Relaxed point defects in NbPt (Pmma)

Each is one defect in a periodic cell, named by the atoms that it adds and removes. Nearby atoms may have rearranged, and its site needn't be the most stable one. Unless it was free, the lattice is the bulk crystal's, which may come from another functional.

Cu in place of one Nb atom (CuNb23Pt24), relaxed in PBEsol:
48
Lattice="0 8.3181 -4.9942 0 8.3181 4.9942 9.1909 0 4.9942" pbc="T T T"
Cu 1.149 8.318 -4.062
Pt 1.149 4.166 -1.634
Pt 1.149 6.948 -1.638
Pt 1.149 9.688 -1.638
Pt 1.149 12.47 -1.634
Nb 3.45 5.562 -0.896
Nb 3.456 8.318 -0.901
Nb 3.45 11.074 -0.896
Nb 1.149 2.739 0.897
Nb 1.149 5.55 0.866
Nb 5.769 5.552 0.904
Nb 1.149 8.318 0.885
Nb 5.683 8.318 0.889
Nb 1.149 11.087 0.866
Nb 5.769 11.084 0.904
Nb 1.149 13.898 0.897
Pt 3.451 1.376 1.606
Pt 3.433 4.157 1.625
Pt 3.44 6.934 1.644
Pt 8.038 6.943 1.606
Pt 3.44 9.702 1.644
Pt 8.038 9.694 1.606
Pt 3.433 12.479 1.625
Pt 3.451 15.261 1.606
Pt 1.149 6.919 3.344
Pt 1.149 9.717 3.344
Pt 5.768 1.377 3.37
Pt 5.744 4.159 3.367
Pt 5.721 6.941 3.37
Pt 5.721 9.695 3.37
Pt 5.744 12.477 3.367
Pt 5.768 15.259 3.37
Nb 8.045 2.792 4.093
Nb 3.444 5.526 4.093
Nb 8.038 5.562 4.099
Nb 8.033 8.318 4.093
Nb 3.444 11.11 4.093
Nb 8.038 11.074 4.099
Nb 8.045 13.844 4.093
Nb 3.38 8.318 4.17
Nb 5.719 5.552 5.899
Nb 5.805 8.318 5.883
Nb 5.719 11.084 5.899
Pt 8.055 4.157 6.619
Pt 8.048 6.934 6.638
Pt 8.048 9.702 6.638
Pt 8.055 12.479 6.619
Nb 8.108 8.318 9.164

Cu in place of one Pt atom (CuNb24Pt23), relaxed in PBEsol:
48
Lattice="0 8.3181 -4.9942 0 8.3181 4.9942 9.1909 0 4.9942" pbc="T T T"
Nb 1.153 8.325 -4.095
Cu 1.153 9.708 -1.656
Pt 1.154 4.159 -1.631
Pt 1.154 6.952 -1.628
Pt 1.154 12.463 -1.628
Nb 3.452 5.549 -0.886
Nb 3.446 8.315 -0.899
Nb 3.446 11.099 -0.899
Nb 1.153 2.772 0.898
Nb 5.749 5.548 0.889
Nb 1.154 5.551 0.887
Nb 1.154 8.333 0.873
Nb 5.751 8.323 0.892
Nb 1.153 11.084 0.873
Nb 5.752 11.093 0.892
Nb 1.153 13.866 0.887
Pt 3.448 4.16 1.636
Pt 3.451 6.936 1.633
Pt 8.05 6.936 1.636
Pt 3.456 9.707 1.642
Pt 3.451 12.478 1.633
Pt 3.448 15.254 1.636
Pt 3.43 1.389 1.664
Pt 8.069 9.707 1.664
Pt 5.755 1.389 3.364
Pt 5.749 4.161 3.364
Pt 1.155 6.939 3.362
Pt 5.752 6.936 3.364
Pt 1.155 9.708 3.362
Pt 5.744 9.708 3.364
Pt 5.752 12.479 3.364
Pt 5.749 15.255 3.365
Nb 8.05 2.778 4.11
Nb 3.452 5.546 4.109
Nb 8.048 5.549 4.11
Nb 3.45 8.318 4.11
Nb 8.052 8.315 4.095
Nb 3.451 11.095 4.11
Nb 8.053 11.1 4.095
Nb 8.049 13.865 4.109
Nb 5.749 5.549 5.884
Nb 5.746 8.323 5.887
Nb 5.747 11.092 5.887
Pt 8.05 4.16 6.63
Pt 8.047 6.937 6.627
Pt 8.042 9.707 6.635
Pt 8.047 12.478 6.627
Nb 8.051 8.318 9.104
